Relaxed surfaces of Te5Hf18C12 (P-62m)

Miller indices refer to the conventional cell with roughly a = 5.9 Å, c = 18.5 Å. A slab's termination, or an adsorbate's site, needn't be the most stable one. Unless it was free, the lattice is the bulk crystal's, which may come from another functional.

A (0001) slab (24 C, 36 Hf and 10 Te atoms, net moment 1.5 μB), relaxed in r2SCAN with the first 40 atoms held:
70
Lattice="5.8896 0 0 0 10.2011 0 0 0 33.6267" pbc="T T F"
Hf 0 0 12.144
Hf 2.945 1.7 12.148
Hf 0 3.4 12.148
Hf 2.945 5.101 12.144
Hf 0 6.801 12.148
Hf 2.945 8.501 12.148
C 3.895 0 13.539
C 0.997 1.728 13.539
C 3.942 3.373 13.539
C 0.95 5.101 13.539
C 3.942 6.828 13.539
C 0.997 8.474 13.539
Hf 1.939 0 14.624
Hf 4.92 1.679 14.624
Hf 1.975 3.421 14.624
Hf 4.884 5.101 14.624
Hf 1.975 6.78 14.624
Hf 4.92 8.522 14.624
Te 2.945 1.7 16.813
Te 0 3.4 16.813
Te 0 6.801 16.813
Te 2.945 8.501 16.813
Hf 1.939 0 19.002
Hf 4.92 1.679 19.002
Hf 1.975 3.421 19.002
Hf 4.884 5.101 19.002
Hf 1.975 6.78 19.002
Hf 4.92 8.522 19.002
C 3.895 0 20.088
C 0.997 1.728 20.088
C 3.942 3.373 20.088
C 0.95 5.101 20.088
C 3.942 6.828 20.088
C 0.997 8.474 20.088
Hf 0 0 21.482
Hf 2.945 1.7 21.479
Hf 0 3.4 21.479
Hf 2.945 5.101 21.482
Hf 0 6.801 21.479
Hf 2.945 8.501 21.479
Te 5.795 3.218 7.484
Te 5.795 6.982 7.484
Te 2.177 10.199 7.479
Hf 0.967 5.101 9.619
Hf 3.887 0 9.713
Hf 0.984 1.69 9.661
Hf 3.955 3.407 9.668
Hf 3.955 6.794 9.668
Hf 0.984 8.511 9.661
C 1.946 3.387 10.744
C 1.946 6.814 10.743
C 4.901 1.716 10.772
C 4.909 5.1 10.754
C 4.9 8.485 10.772
C 1.998 0 10.855
C 4.942 1.7 22.77
C 1.956 3.417 22.853
C 4.891 5.087 22.883
C 1.965 6.8 22.873
C 4.891 8.516 22.884
C 1.955 10.183 22.851
Hf 0.944 1.698 23.91
Hf 3.93 0.012 23.967
Hf 3.928 3.39 23.967
Hf 1.013 5.103 23.956
Hf 3.905 6.8 24.008
Hf 1.013 8.497 23.958
Te 5.133 1.707 26.147
Te 2.851 4.923 26.141
Te 2.85 8.691 26.144

A (10-12) slab (36 C, 54 Hf and 15 Te atoms, net moment 5.7 μB), relaxed in r2SCAN:
105
Lattice="5.8896 0 0 0 21.2371 0 0 0 28.4328" pbc="T T F"
Te 5.829 6.937 7.436
Hf 0.896 9.465 7.812
Hf 5.806 12.333 7.805
Te 2.822 17.301 7.894
Hf 2.082 19.987 8.047
C 5.084 2.674 8.435
C 4.97 10.392 8.409
C 4.003 13.375 8.36
Hf 0.961 3.601 8.707
Hf 2.228 14.394 8.667
C 3.907 20.65 8.683
Hf 3.05 11.464 9.138
Hf 5.724 0.724 9.173
Hf 4.018 8.521 9.181
Te 2.938 5.858 9.257
Hf 4.869 18.961 9.486
C 1.995 9.459 9.721
C 1.046 12.74 9.701
C 1.858 2.009 9.771
C 0.951 20.013 9.92
Hf 3.873 2.97 10.094
Hf 4.944 13.645 10.326
Hf 0.061 10.669 10.542
Hf 1.025 7.658 10.599
Hf 2.907 21.222 10.674
Hf 1.904 18.245 10.872
Te 5.873 4.926 10.983
C 4.846 1.186 11.223
C 4.92 8.593 11.195
C 3.957 11.839 11.165
Te 2.972 15.581 11.167
C 3.87 19.191 11.437
Hf 2.001 12.826 11.75
Hf 0.91 2.165 11.766
Hf 2.959 9.808 11.913
Hf 3.899 6.817 12.111
Hf 5.865 20.432 12.116
Hf 4.92 17.46 12.366
Te 2.926 4.116 12.632
C 0.984 11.009 12.631
C 1.95 7.761 12.661
C 1.914 0.395 12.754
Te 0.04 14.738 12.765
C 0.999 18.396 12.921
Hf 4.9 11.966 13.172
Hf 3.886 1.357 13.282
Hf 0.001 8.966 13.357
Hf 0.951 5.985 13.646
Hf 2.929 19.625 13.594
Hf 1.994 16.634 13.84
C 3.949 10.156 14.082
Te 5.856 3.269 14.216
C 4.875 6.951 14.151
C 4.875 20.823 14.282
C 3.949 17.618 14.351
Hf 1.994 11.14 14.593
Hf 0.951 0.552 14.787
Hf 2.929 8.149 14.838
Hf 0.001 18.808 15.075
Hf 3.886 5.18 15.151
Hf 4.9 15.808 15.261
C 0.999 9.378 15.512
C 1.914 6.142 15.678
Te 0.04 13.036 15.667
Te 2.926 2.421 15.801
C 0.984 16.765 15.802
C 1.95 20.013 15.772
Hf 4.92 10.315 16.067
Hf 5.865 7.342 16.317
Hf 3.899 20.957 16.322
Hf 2.959 17.966 16.52
Hf 0.91 4.372 16.667
Hf 2.001 14.948 16.683
C 3.87 8.583 16.996
C 4.846 5.351 17.21
C 4.92 19.181 17.238
Te 2.972 12.193 17.266
C 3.957 15.935 17.268
Te 5.873 1.611 17.45
Hf 1.904 9.53 17.561
Hf 2.907 6.552 17.759
Hf 1.025 20.117 17.834
Hf 0.061 17.105 17.891
Hf 4.944 14.13 18.107
Hf 3.873 3.567 18.339
C 0.951 7.762 18.513
C 1.858 4.528 18.662
C 1.046 15.035 18.732
C 1.995 18.315 18.711
Hf 4.869 8.813 18.947
Te 2.938 0.679 19.176
Hf 5.724 5.813 19.26
Hf 3.05 16.31 19.295
Hf 4.018 19.254 19.251
Hf 0.961 2.936 19.726
C 3.907 7.124 19.75
Hf 2.228 13.38 19.766
C 5.084 3.863 19.998
C 4.97 17.382 20.024
C 4.003 14.4 20.073
Hf 2.082 7.787 20.386
Te 2.822 10.473 20.539
Hf 5.806 15.441 20.628
Hf 0.896 18.309 20.621
Te 5.829 20.837 20.997

A (10-11) slab (36 C, 54 Hf and 15 Te atoms, net moment 8 μB), relaxed in r2SCAN:
105
Lattice="5.8896 0 0 2.9448 19.3124 0 0 0 30.2462" pbc="T T F"
Hf 6.652 10.999 7.502
Te 5.87 8.367 7.778
C 4.865 11.832 8.025
Hf 5.127 0.976 8.424
Hf 2.963 13.064 8.367
Te 3.017 17.602 8.744
C 6.953 14.383 8.82
C 1.032 1.827 8.869
Hf 5.09 15.333 8.875
Hf 3.95 10.225 9.109
Hf 2.933 3.094 9.193
C 1.96 11.326 9.383
C 4.855 4.393 9.532
Hf 6.654 5.444 9.553
Te 2.93 7.669 9.782
Hf 5.908 12.622 9.926
Hf 1.933 0.301 10.038
C 3.958 13.953 10.201
C 3.941 1.366 10.289
Hf 7.922 15.045 10.551
Hf 5.881 2.719 10.745
Hf 6.904 9.735 10.668
C 1.92 4.052 10.974
C 4.901 10.793 11.038
Te 5.913 17.09 10.983
Hf 3.879 5.129 11.268
Hf 2.949 12.143 11.451
Te 5.893 7.199 11.647
Hf 7.866 19.166 11.633
C 0.985 0.92 11.94
C 6.874 13.486 11.858
Hf 4.909 14.533 12.155
Hf 2.943 2.274 12.305
Hf 3.9 9.268 12.322
C 4.876 3.603 12.672
C 1.946 10.325 12.654
Hf 0.962 4.664 12.937
Hf 5.891 11.653 13.059
Hf 4.891 18.74 13.271
Te 2.925 6.761 13.426
C 3.91 0.47 13.543
C 3.952 12.991 13.481
Hf 7.873 14.053 13.75
Hf 5.88 1.826 13.941
Hf 6.849 8.83 14.006
C 1.936 3.143 14.312
C 4.887 9.882 14.291
Te 5.919 16.176 14.304
Hf 3.904 4.202 14.591
Hf 2.943 11.196 14.678
Hf 7.868 18.304 14.871
C 6.886 12.536 15.041
Te 5.871 6.288 15.123
C 0.997 0.041 15.205
Hf 4.924 13.585 15.375
Hf 2.943 1.381 15.568
Hf 3.904 8.375 15.655
C 1.936 9.433 15.934
Te 2.974 15.713 15.942
C 4.887 2.695 15.956
Hf 0.96 3.747 16.24
Hf 5.88 10.751 16.305
Hf 4.928 17.837 16.496
C 3.91 12.107 16.704
Te 2.925 5.816 16.82
C 6.897 18.898 16.765
Hf 7.835 13.149 16.975
Hf 5.891 0.924 17.187
Hf 6.851 7.912 17.309
C 1.946 2.252 17.592
C 4.876 8.974 17.574
Hf 3.9 3.309 17.924
Hf 2.943 10.303 17.941
Hf 7.854 17.356 18.091
C 6.875 11.657 18.307
C 3.929 18.403 18.388
Te 5.893 5.378 18.599
Hf 4.921 12.723 18.614
Hf 2.949 0.434 18.796
Hf 3.879 7.448 18.978
C 4.901 1.784 19.208
C 1.92 8.525 19.272
Te 2.968 14.799 19.263
Hf 5.881 9.858 19.501
Hf 1.015 2.842 19.578
Hf 4.977 16.844 19.696
C 3.941 11.211 19.958
C 6.902 17.936 20.045
Hf 1.933 12.275 20.208
Hf 2.963 19.268 20.321
Te 2.93 4.908 20.465
Hf 6.654 7.132 20.693
C 4.855 8.184 20.714
C 1.96 1.251 20.864
Hf 3.95 2.351 21.137
Hf 2.933 9.483 21.053
C 6.922 10.75 21.377
Hf 8.035 16.556 21.372
C 4.008 17.506 21.426
Te 5.962 14.288 21.502
Hf 5.127 11.601 21.823
Hf 5.908 18.825 21.879
C 4.865 0.745 22.221
Te 5.87 4.21 22.468
Hf 0.762 1.578 22.745

A (10-12) slab (36 C, 54 Hf and 15 Te atoms, net moment 5.4 μB), relaxed in r2SCAN with the first 39 atoms held:
105
Lattice="5.8896 0 0 0 21.2371 0 0 0 28.1391" pbc="T T F"
Hf 0.981 2.17 11.677
Hf 1.975 12.774 11.692
Hf 2.945 9.792 11.974
Hf 0 20.432 11.986
Hf 3.926 6.817 12.282
Hf 4.92 17.45 12.267
C 1.962 0.375 12.632
C 0.95 11.015 12.643
Te 2.945 4.085 12.725
Te 0 14.704 12.725
C 1.964 7.795 12.818
C 0.997 18.379 12.831
Hf 3.927 1.354 13.168
Hf 4.884 11.967 13.165
Hf 0 8.978 13.467
Hf 2.945 19.612 13.475
Hf 0.981 6 13.775
Hf 1.975 16.614 13.795
C 4.908 20.796 14.122
Te 0 3.269 14.216
C 3.942 10.185 14.159
C 4.908 6.978 14.31
C 3.942 17.589 14.274
Hf 1.975 11.16 14.638
Hf 0.981 0.537 14.658
Hf 2.945 8.162 14.958
Hf 0 18.796 14.966
Hf 3.927 5.183 15.265
Hf 4.884 15.807 15.268
C 0.997 9.395 15.602
C 1.964 19.979 15.615
Te 2.945 2.452 15.708
Te 0 13.07 15.708
C 1.962 6.162 15.801
C 0.95 16.759 15.789
Hf 4.92 10.324 16.166
Hf 3.926 20.957 16.151
Hf 0 7.342 16.447
Hf 2.945 17.982 16.459
Te 5.798 6.768 7.484
Hf 3.054 1.499 7.771
Hf 5.799 12.192 7.79
Te 3.02 17.223 7.818
Hf 0.885 9.299 7.888
Hf 2.048 19.855 7.939
C 4.848 2.597 8.293
C 3.994 13.25 8.316
C 4.965 10.264 8.444
C 3.892 20.805 8.474
Hf 0.763 3.661 8.6
Hf 2.231 14.289 8.607
Hf 5.798 0.736 9.141
Hf 3.038 11.359 9.138
Hf 4.012 8.419 9.283
Te 2.914 5.805 9.372
Hf 4.86 19.009 9.351
C 1.932 2.011 9.613
C 1.027 12.654 9.661
C 1.991 9.376 9.795
C 0.955 19.989 9.818
Hf 3.891 3.014 10.222
Hf 4.924 13.577 10.281
Hf 0.043 10.604 10.57
Hf 2.915 21.23 10.574
Hf 1.032 7.608 10.748
Hf 1.911 18.235 10.759
Te 0.006 4.918 11.066
Te 2.936 15.544 11.097
C 4.898 1.18 11.167
C 3.943 11.791 11.164
C 4.916 8.558 11.301
C 3.88 19.175 11.317
Hf 2.019 14.976 16.64
Hf 0.939 4.359 16.709
C 3.883 8.59 17.11
C 4.919 19.193 17.13
C 4.873 5.346 17.295
Te 2.973 12.205 17.3
C 3.962 15.938 17.281
Te 5.884 1.603 17.369
Hf 1.91 9.531 17.659
Hf 1.024 20.136 17.705
Hf 2.923 6.538 17.869
Hf 0.035 17.145 17.857
Hf 4.961 14.164 18.276
Hf 3.878 3.532 18.351
C 0.967 7.747 18.618
C 1.102 15.037 18.618
C 1.867 4.484 18.715
C 1.97 18.318 18.65
Te 2.957 0.7 19.044
Hf 4.882 8.8 19.06
Hf 3.98 19.315 19.144
Hf 5.739 5.768 19.342
Hf 3.1 16.335 19.324
Hf 0.94 2.85 19.717
Hf 2.02 13.407 19.674
C 3.922 7.107 19.859
C 4.949 17.541 19.858
C 5.08 3.803 20.015
C 3.751 14.322 19.958
Hf 2.088 7.761 20.491
Te 2.756 10.471 20.58
Hf 0.836 18.248 20.553
Te 0.002 20.839 20.868

A (10-10) slab (24 C, 36 Hf and 10 Te atoms, net moment 7.5 μB), relaxed in r2SCAN with the first 23 atoms held:
70
Lattice="5.8896 0 0 0 18.6267 0 0 0 23.5216" pbc="T T F"
Hf 4.884 2.189 10.921
C 0.95 3.275 10.921
Hf 2.945 4.669 10.921
C 4.907 6.015 10.921
Hf 0.982 7.13 10.921
Te 2.945 9.313 10.921
Hf 0.982 11.497 10.921
C 4.907 12.612 10.921
Hf 2.945 13.958 10.921
C 0.95 15.352 10.921
Hf 4.884 16.438 10.921
Te 0 0 12.621
Hf 1.975 2.189 12.601
C 3.942 3.275 12.649
Hf 0 4.666 12.621
C 1.964 6.015 12.621
Hf 3.926 7.13 12.621
Te 0 9.313 12.621
Hf 3.926 11.497 12.621
C 1.964 12.612 12.621
Hf 0 13.961 12.621
C 3.942 15.352 12.649
Hf 1.975 16.438 12.601
Te 2.728 9.313 6.706
Te 3.113 0 6.918
Hf 5.038 2.279 7.55
Hf 0.864 7.032 7.52
Hf 0.864 11.594 7.52
Hf 5.038 16.347 7.55
Hf 2.95 4.641 7.697
C 4.894 6.013 7.713
C 4.894 12.613 7.713
Hf 2.95 13.986 7.697
C 1.042 3.23 7.767
C 1.042 15.396 7.767
Te 5.866 9.313 8.982
Te 0.009 0 9.152
Hf 2.018 2.106 9.214
C 3.948 3.274 9.2
C 1.95 6.029 9.19
Hf 3.909 7.166 9.167
Hf 3.909 11.461 9.167
C 1.95 12.598 9.19
C 3.948 15.352 9.2
Hf 2.018 16.52 9.214
Hf 0.01 4.654 9.27
Hf 0.01 13.973 9.27
Hf 2.956 4.699 14.24
Hf 2.956 13.928 14.24
Hf 4.917 2.195 14.297
C 1.014 3.282 14.314
C 4.904 6.052 14.337
C 4.904 12.574 14.337
C 1.014 15.345 14.314
Hf 4.917 16.431 14.297
Hf 0.968 7.181 14.364
Hf 0.968 11.446 14.364
Te 2.932 9.313 14.554
Te 2.966 0 14.941
C 4.013 3.359 15.83
Hf 0.038 4.677 15.844
C 1.959 6.029 15.829
C 1.959 12.598 15.829
Hf 0.038 13.95 15.844
C 4.013 15.267 15.83
Hf 3.819 7.043 16.013
Hf 3.819 11.583 16.013
Hf 2.188 2.487 16.065
Hf 2.188 16.14 16.065
Te 5.677 9.313 16.85
